Relaxed crystal structures

ZnNiSb2O5 (P-1), relaxed in r2SCAN+U+rVV10:
{"group": "P-1", "cell": {"a": 5.059, "b": 5.312, "c": 10.867, "alpha": 82.3, "beta": 81.97, "gamma": 74.67}, "sites": [["Zn", "2i", 0.2451, 0.1433, 0.2609], ["Ni", "2i", 0.071, 0.2287, 0.7487], ["Sb", "2i", 0.1906, 0.704, 0.9505], ["Sb", "2i", 0.2767, 0.7887, 0.5636], ["O", "2i", 0.0398, 0.5774, 0.6556], ["O", "2i", 0.0483, 0.9071, 0.3943], ["O", "2i", 0.0704, 0.3979, 0.8999], ["O", "2i", 0.1134, 0.0244, 0.1212], ["O", "2i", 0.3787, 0.8966, 0.7291]]}

ZnNiSb2O5 (P1), relaxed in r2SCAN+U+rVV10:
{"group": "P1", "cell": {"a": 5.16, "b": 5.16, "c": 36.231, "alpha": 87.51, "beta": 91.15, "gamma": 120.07}, "sites": [["O", "1a", 0, 0, 0], ["O", "1a", 0.3319, 0.6639, 0], ["O", "1a", 0.6683, 0.3364, 0], ["Ni", "1a", 0.3351, -0.0102, 0.0329], ["Ni", "1a", -0.0028, 0.3208, 0.033], ["Ni", "1a", 0.6662, 0.6587, 0.033], ["Ni", "1a", 0.6651, 0.0105, 0.9671], ["Ni", "1a", 0.0029, 0.6794, 0.967], ["Ni", "1a", 0.3339, 0.3415, 0.967], ["O", "1a", 0.6651, -0.0201, 0.0646], ["O", "1a", -0.0008, 0.6459, 0.0669], ["O", "1a", 0.3322, 0.312, 0.0669], ["O", "1a", 0.335, 0.0207, 0.9354], ["O", "1a", 0.001, 0.3539, 0.9331], ["O", "1a", 0.6678, 0.688, 0.9331], ["Zn", "1a", 0.0115, -0.0312, 0.1004], ["Zn", "1a", 0.3197, 0.6231, 0.1003], ["Zn", "1a", 0.6653, 0.3146, 0.1004], ["Zn", "1a", -0.011, 0.0318, 0.8995], ["Zn", "1a", 0.3349, 0.6858, 0.8997], ["Zn", "1a", 0.6806, 0.3776, 0.8996], ["O", "1a", 0.3569, -0.0421, 0.1335], ["O", "1a", 0.6646, 0.6508, 0.1334], ["O", "1a", 0.9722, 0.2656, 0.1336], ["O", "1a", 0.6427, 0.0417, 0.8666], ["O", "1a", 0.3354, 0.3491, 0.8662], ["O", "1a", 0.0277, 0.7338, 0.8666], ["Sb", "1a", 0.6639, -0.0522, 0.1657], ["Sb", "1a", 0.3362, 0.051, 0.8343], ["O", "1a", 0.1594, 1.0233, 0.2408], ["O", "1a", 0.7607, 0.4089, 0.2761], ["O", "1a", 0.3552, 0.6116, 0.259], ["Sb", "1a", 0.0157, 0.6002, 0.2323], ["Sb", "1a", 0.3356, 0.2603, 0.2848], ["O", "1a", 0.8436, 0.1098, 0.3964], ["O", "1a", 0.2377, 0.7272, 0.3621], ["O", "1a", 0.6395, 0.5173, 0.3791], ["Sb", "1a", 0.6612, 0.8687, 0.3529], ["Sb", "1a", -0.0186, 0.5305, 0.4055], ["O", "1a", 0.4907, 0.6023, 0.4826], ["O", "1a", 0.0968, 0.9849, 0.517], ["O", "1a", 0.6949, 0.1948, 0.4998], ["Sb", "1a", 0.3526, 0.1816, 0.4736], ["Sb", "1a", 0.6732, 0.8438, 0.5261], ["O", "1a", 0.1824, 0.6924, 0.6376], ["O", "1a", 0.5763, 0.3096, 0.6032], ["O", "1a", -0.0219, 0.0997, 0.6206], ["Sb", "1a", -0.0001, 0.4504, 0.5942], ["Sb", "1a", 0.3208, 0.1129, 0.6467], ["O", "1a", 0.8366, 0.1876, 0.7236], ["O", "1a", 0.4389, 0.5754, 0.759], ["O", "1a", 1.0328, 0.7761, 0.7408], ["Sb", "1a", 0.6902, 0.765, 0.7149], ["Sb", "1a", 0.0129, 0.4276, 0.7674]]}

Sb2O3 (C2/c), relaxed in r2SCAN+U+rVV10:
{"group": "C2/c", "cell": {"a": 8.549, "b": 5.005, "c": 9.669, "beta": 107.9}, "sites": [["Sb", "8f", 0.123, 0.228, 0.1442], ["O", "4e", 0, 0.0238, 0.25], ["O", "8f", 0.2102, 0.4468, 0.32]]}

Sb2O3 (Pccn), relaxed in r2SCAN+U+rVV10:
{"group": "Pccn", "cell": {"a": 4.886, "b": 12.37, "c": 5.391}, "sites": [["Sb", "8e", 0.0376, 0.1274, 0.1786], ["O", "4c", 0.25, 0.25, 0.0176], ["O", "8e", 0.1495, 0.058, 0.8535]]}

ZnNiSb2O5 (P1), relaxed in r2SCAN+U+rVV10:
{"group": "P1", "cell": {"a": 5.177, "b": 5.731, "c": 35.929, "alpha": 90.66, "beta": 93.83, "gamma": 78.54}, "sites": [["O", "1a", 0, 0, 0], ["O", "1a", 0.0003, 0.4996, -0.0001], ["Ni", "1a", 0.7344, 0.8167, 0.0177], ["Ni", "1a", 0.7343, 0.3173, 0.0179], ["Ni", "1a", 0.2659, 0.1814, 0.982], ["Ni", "1a", 0.2666, 0.6835, 0.9822], ["O", "1a", 0.4678, 0.6336, 0.0346], ["O", "1a", 0.4664, 0.1351, 0.0343], ["O", "1a", 0.5327, 0.3661, 0.9653], ["O", "1a", 0.5346, 0.8638, 0.9653], ["Ni", "1a", 0.2068, 0.4468, 0.0519], ["Ni", "1a", 0.2086, 0.9471, 0.0521], ["Ni", "1a", 0.7938, 0.5523, 0.9478], ["Ni", "1a", 0.792, 0.0527, 0.9479], ["O", "1a", 0.9386, 0.258, 0.0709], ["O", "1a", 0.9421, 0.7596, 0.0702], ["O", "1a", 0.0639, 0.7399, 0.9294], ["O", "1a", 0.0571, 0.2401, 0.9296], ["Zn", "1a", 0.6744, 0.0892, 0.09], ["Zn", "1a", 0.6777, 0.5892, 0.0907], ["Zn", "1a", 0.3212, 0.9114, 0.9078], ["Zn", "1a", 0.3254, 0.4122, 0.9109], ["O", "1a", 0.4189, 0.9052, 0.1046], ["O", "1a", 0.4089, 0.4077, 0.1051], ["O", "1a", 0.583, 0.096, 0.8954], ["O", "1a", 0.5909, 0.5914, 0.8939], ["Zn", "1a", 0.1599, 0.7162, 0.1206], ["Zn", "1a", 0.1631, 0.2183, 0.1219], ["Zn", "1a", 0.8409, 0.2824, 0.8781], ["Zn", "1a", 0.8386, 0.7845, 0.8794], ["O", "1a", 0.9292, 0.5202, 0.1433], ["O", "1a", 0.9653, 0.0126, 0.1467], ["O", "1a", 0.0719, 0.481, 0.8567], ["O", "1a", 0.0522, 0.985, 0.8551], ["Sb", "1a", 0.7074, 0.5084, 0.1859], ["Sb", "1a", 0.11, 0.9458, 0.199], ["Sb", "1a", 0.3154, 0.3925, 0.8174], ["Sb", "1a", 0.9201, -0.053, 0.8014], ["O", "1a", 0.9751, 0.2741, 0.2143], ["O", "1a", 0.8131, 0.7897, 0.2125], ["O", "1a", 0.2176, 0.6933, 0.7899], ["O", "1a", 0.0825, 0.2166, 0.7855], ["Sb", "1a", 0.2983, 0.3799, 0.2834], ["Sb", "1a", 0.6871, 0.8164, 0.2801], ["Sb", "1a", 0.7469, 0.3285, 0.3693], ["Sb", "1a", 0.3558, 0.883, 0.3694], ["O", "1a", 0.5089, 0.2275, 0.3273], ["O", "1a", 0.5238, 0.7241, 0.3256], ["O", "1a", 0.3836, 0.0591, 0.2604], ["O", "1a", 0.5527, 0.5363, 0.2581], ["O", "1a", 0.6435, 0.0409, 0.3931], ["O", "1a", 0.4763, 0.5639, 0.3926], ["Sb", "1a", 0.4775, 0.378, 0.6306], ["Sb", "1a", 0.8591, 0.8229, 0.6288], ["Sb", "1a", 0.9316, 0.2865, 0.7172], ["Sb", "1a", 0.5216, 0.8381, 0.7176], ["O", "1a", 0.721, 0.2159, 0.6713], ["O", "1a", 0.6326, 0.7245, 0.6689], ["O", "1a", 0.5754, 0.0641, 0.6055], ["O", "1a", 0.7228, 0.543, 0.6042], ["O", "1a", 0.8363, -0.0169, 0.735], ["O", "1a", 0.65, 0.519, 0.7391], ["Sb", "1a", 0.8262, 0.0079, 0.4564], ["Sb", "1a", 0.2216, 0.4533, 0.4562], ["Sb", "1a", 0.2576, 0.9512, 0.5437], ["Sb", "1a", 0.8614, 0.504, 0.5424], ["O", "1a", 0.0609, 0.1067, 0.4987], ["O", "1a", 0.0683, 0.6051, 0.5013], ["O", "1a", 0.9293, 0.2959, 0.4329], ["O", "1a", 0.0983, 0.773, 0.4333], ["O", "1a", 0.1482, 0.2684, 0.5669], ["O", "1a", 0.9878, 0.7902, 0.5668]]}

ZnNiSb2O5 (P-1), relaxed in r2SCAN+U+rVV10:
{"group": "P-1", "cell": {"a": 5.872, "b": 8.168, "c": 22.275, "alpha": 93.72, "beta": 90.18, "gamma": 90.43}, "sites": [["Zn", "2i", 0.0134, 0.6701, 0.0142], ["Zn", "2i", 0.246, 0.4314, 0.1149], ["Zn", "2i", 0.257, 0.5688, 0.8854], ["Zn", "2i", 0.4866, 0.3292, 0.9932], ["Ni", "1a", 0, 0, 0], ["Ni", "1d", 0.5, 0, 0], ["Ni", "2i", 0.2482, 0.9668, 0.3072], ["Ni", "2i", 0.2505, 0.5005, 0.5], ["Ni", "2i", 0.2535, 0.0344, 0.6929], ["Sb", "2i", 0.0026, 0.1778, 0.5662], ["Sb", "2i", 0.0029, 0.3768, 0.7608], ["Sb", "2i", 0.0027, 0.8977, 0.8206], ["Sb", "2i", 0.0035, 0.6882, 0.6272], ["Sb", "2i", 0.495, 0.6318, 0.3745], ["Sb", "2i", 0.4957, 0.1434, 0.4325], ["Sb", "2i", 0.4977, 0.7977, 0.1809], ["Sb", "2i", 0.4999, 0.2938, 0.237], ["O", "2i", 0.0003, 0.4117, 0.5534], ["O", "2i", 0.0015, 0.9268, 0.6395], ["O", "2i", 0.0037, 0.1389, 0.7468], ["O", "2i", 0.0054, 0.5217, 0.9394], ["O", "2i", 0.006, 0.6615, 0.8303], ["O", "2i", 0.2354, 0.1645, 0.9921], ["O", "2i", 0.2468, 0.1304, 0.2404], ["O", "2i", 0.2468, 0.6311, 0.1784], ["O", "2i", 0.2492, 0.3104, 0.4329], ["O", "2i", 0.2485, 0.7986, 0.3736], ["O", "2i", 0.2502, 0.6929, 0.5658], ["O", "2i", 0.2512, 0.205, 0.6275], ["O", "2i", 0.2551, 0.8738, 0.7608], ["O", "2i", 0.2573, 0.371, 0.8207], ["O", "2i", 0.263, 0.8357, 0.0081], ["O", "2i", 0.4934, 0.2864, 0.1501], ["O", "2i", 0.4944, 0.4988, 0.062], ["O", "2i", 0.495, 0.8215, 0.2677], ["O", "2i", 0.4988, 0.3661, 0.5385], ["O", "2i", 0.4997, 0.1137, 0.3456]]}

ZnNiSb2O5 (P-1), relaxed in r2SCAN+U+rVV10:
{"group": "P-1", "cell": {"a": 7.94, "b": 5.944, "c": 21.525, "alpha": 85.6, "beta": 98.45, "gamma": 89.43}, "sites": [["Ni", "2i", 0.0008, 0.2467, -0.0001], ["Ni", "2i", 0.582, 0.1915, 0.2046], ["Ni", "2i", 0.5817, 0.6946, 0.205], ["O", "2i", 0.2173, 0.2327, 0.0674], ["O", "2i", 0.2124, 0.7302, 0.0692], ["Sb", "2i", 0.3833, -0.0253, 0.0738], ["Sb", "2i", 0.2132, 0.4606, 0.1309], ["O", "2i", 0.4212, -0.0442, 0.1651], ["O", "2i", 0.4621, 0.4597, 0.1498], ["O", "2i", 0.8779, -0.0099, 0.0427], ["O", "2i", 0.9279, 0.4843, 0.0559], ["Sb", "2i", 0.9039, -0.0401, 0.1341], ["Sb", "2i", 0.6914, 0.4795, 0.0716], ["O", "2i", 0.7388, 0.2148, 0.1351], ["O", "2i", 0.7365, 0.7107, 0.1344], ["O", "2i", 0.9766, 0.1522, 0.3265], ["O", "2i", 0.9728, 0.6683, 0.3278], ["Sb", "2i", 0.8026, -0.0861, 0.3325], ["Sb", "2i", 0.9532, 0.4284, 0.2673], ["O", "2i", 0.7438, -0.0685, 0.2406], ["O", "2i", 0.7073, 0.4268, 0.2587], ["O", "2i", 0.3112, -0.1092, 0.3807], ["O", "2i", 0.2666, 0.401, 0.3631], ["Sb", "2i", 0.2771, -0.0797, 0.2868], ["Sb", "2i", 0.4981, 0.403, 0.3428], ["O", "2i", 0.4412, 0.1714, 0.2807], ["O", "2i", 0.4433, 0.6719, 0.281], ["Zn", "2i", 0.1589, 0.1484, 0.4101], ["Ni", "2i", 0.1456, 0.6339, 0.408], ["O", "2i", -0.0111, -0.112, 0.4373], ["O", "2i", -0.0007, 0.3822, 0.4423], ["Zn", "2i", 0.1515, -0.1435, 0.5275], ["Zn", "2i", 0.1561, 0.3656, 0.5259], ["O", "2i", 0.3149, 0.0997, 0.5043], ["O", "2i", 0.2955, 0.6153, 0.4958], ["Zn", "2i", 0.5383, 0.1929, 0.531]]}

ZnNiSb2O5 (P21/c), relaxed in r2SCAN+U+rVV10:
{"group": "P2_1/c", "cell": {"a": 5.757, "b": 10.944, "c": 9.231, "beta": 89.13}, "sites": [["Ni", "4e", -0.0055, 0.0911, 0.8915], ["Zn", "4e", 0.4978, 0.0938, 0.8915], ["O", "4e", 0.251, -0.0232, -0.0347], ["O", "4e", 0.0006, 0.2245, 0.0437], ["O", "4e", 0.5009, 0.2305, 0.0429], ["Sb", "4e", 0.7453, 0.192, 0.1894], ["Sb", "4e", 0.2454, 0.3501, 0.0663], ["O", "4e", 0.7498, 0.3697, 0.2496], ["O", "4e", 0.2436, 0.3291, 0.2734]]}

ZnNiSb2O5 (P1), relaxed in r2SCAN+U+rVV10:
{"group": "P1", "cell": {"a": 5.945, "b": 7.919, "c": 21.601, "alpha": 81.39, "beta": 85.89, "gamma": 89.98}, "sites": [["Zn", "1a", 0, 0, 0], ["Zn", "1a", 0.0059, 0.3227, 0.0389], ["Zn", "1a", 0.2196, 0.0199, 0.1182], ["Zn", "1a", 0.2321, 0.7022, 0.0556], ["Zn", "1a", 0.4974, 0.3206, 0.053], ["Zn", "1a", 0.5084, 0.004, 0.0008], ["Zn", "1a", 0.5198, 0.69, 0.9396], ["Zn", "1a", 0.7439, 0.7019, 0.0568], ["Ni", "1a", 0.0182, 0.7052, 0.9363], ["Ni", "1a", 0.0758, 0.2862, 0.7315], ["Ni", "1a", 0.1312, 0.8694, 0.5271], ["Ni", "1a", 0.1841, 0.4509, 0.3226], ["Ni", "1a", 0.5728, 0.2855, 0.7319], ["Ni", "1a", 0.6248, 0.8694, 0.527], ["Ni", "1a", 0.6773, 0.4505, 0.3226], ["Ni", "1a", 0.7365, 0.0208, 0.1184], ["Sb", "1a", 0.2917, 0.0664, 0.8595], ["Sb", "1a", 0.3047, 0.5967, 0.8112], ["Sb", "1a", 0.3424, 0.9638, 0.66], ["Sb", "1a", 0.359, 0.4844, 0.6005], ["Sb", "1a", 0.3974, 0.2535, 0.4535], ["Sb", "1a", 0.4126, 0.7751, 0.393], ["Sb", "1a", 0.4524, 0.1484, 0.2394], ["Sb", "1a", 0.4611, 0.6844, 0.1943], ["Sb", "1a", 0.7914, 0.3687, 0.868], ["Sb", "1a", 0.8066, 0.9113, 0.7972], ["Sb", "1a", 0.8437, 0.6549, 0.6577], ["Sb", "1a", 0.8581, 0.1788, 0.5991], ["Sb", "1a", 0.8967, 0.5612, 0.4552], ["Sb", "1a", 0.9126, 0.0824, 0.3966], ["Sb", "1a", 0.9418, 0.8212, 0.2645], ["Sb", "1a", 0.9657, 0.3935, 0.1847], ["O", "1a", 0.0472, 0.8938, 0.8576], ["O", "1a", 0.0534, 0.4311, 0.8052], ["O", "1a", 0.0917, 0.1314, 0.6612], ["O", "1a", 0.1089, 0.6536, 0.5949], ["O", "1a", 0.1449, 0.0853, 0.4588], ["O", "1a", 0.1598, 0.6091, 0.3916], ["O", "1a", 0.1942, 0.3092, 0.2453], ["O", "1a", 0.2128, 0.856, 0.2038], ["O", "1a", 0.261, 0.1686, 0.0275], ["O", "1a", 0.2632, 0.8652, 0.9688], ["O", "1a", 0.2758, 0.5663, 0.9022], ["O", "1a", 0.3136, 0.1236, 0.7683], ["O", "1a", 0.3354, 0.445, 0.6911], ["O", "1a", 0.3673, 0.9924, 0.5688], ["O", "1a", 0.389, 0.7475, 0.4839], ["O", "1a", 0.4202, 0.2917, 0.3622], ["O", "1a", 0.4408, 0.6173, 0.2865], ["O", "1a", 0.4761, 0.1779, 0.1467], ["O", "1a", 0.4888, 0.859, 0.0953], ["O", "1a", 0.4913, 0.5586, 0.0369], ["O", "1a", 0.5352, 0.8951, 0.8567], ["O", "1a", 0.5557, 0.4274, 0.8066], ["O", "1a", 0.5941, 0.1297, 0.6618], ["O", "1a", 0.6112, 0.6541, 0.5949], ["O", "1a", 0.6465, 0.0846, 0.4584], ["O", "1a", 0.6661, 0.6088, 0.3917], ["O", "1a", 0.7052, 0.3112, 0.2452], ["O", "1a", 0.7071, 0.8555, 0.2022], ["O", "1a", 0.7499, 0.1692, 0.0292], ["O", "1a", 0.7558, 0.8578, 0.9726], ["O", "1a", 0.7814, 0.5967, 0.8918], ["O", "1a", 0.8114, 0.1589, 0.7849], ["O", "1a", 0.8382, 0.4052, 0.676], ["O", "1a", 0.8636, 0.9421, 0.5824], ["O", "1a", 0.8927, 0.7979, 0.4709], ["O", "1a", 0.9168, 0.3321, 0.3769], ["O", "1a", 0.9439, 0.5767, 0.2698], ["O", "1a", 0.9746, 0.1914, 0.1403], ["O", "1a", 0.9883, 0.8609, 0.0872], ["O", "1a", 0.9941, 0.5593, 0.0272]]}

ZnNiSb2O5 (P21/c), relaxed in r2SCAN+U+rVV10:
{"group": "P2_1/c", "cell": {"a": 11.388, "b": 17.242, "c": 5.44, "beta": 97.92}, "sites": [["Zn", "4e", 0.0829, 0.203, 0.1582], ["Zn", "4e", 0.3908, 0.7059, 0.4825], ["Ni", "4e", 0.1514, 0.7013, 0.0544], ["Ni", "4e", 0.348, 0.2081, 0.613], ["Sb", "4e", 0.0843, 0.0928, 0.635], ["Sb", "4e", 0.1539, 0.5852, 0.5402], ["Sb", "4e", 0.3465, 0.113, 0.1116], ["Sb", "4e", 0.3821, 0.5914, 1.0048], ["O", "4e", 0.0319, 0.1982, 0.4989], ["O", "4e", 0.0353, 0.1079, 0.9671], ["O", "4e", 0.1498, 0.6923, 0.4194], ["O", "4e", 0.1548, 0.5967, 0.8988], ["O", "4e", 0.2415, 0.1332, 0.7612], ["O", "4e", 0.2554, 0.1966, 0.2507], ["O", "4e", 0.3339, 0.6974, 0.1165], ["O", "4e", 0.344, 0.6122, 0.6479], ["O", "4e", 0.437, 0.1989, -0.0225], ["O", "4e", 0.4533, 0.1296, 0.47]]}
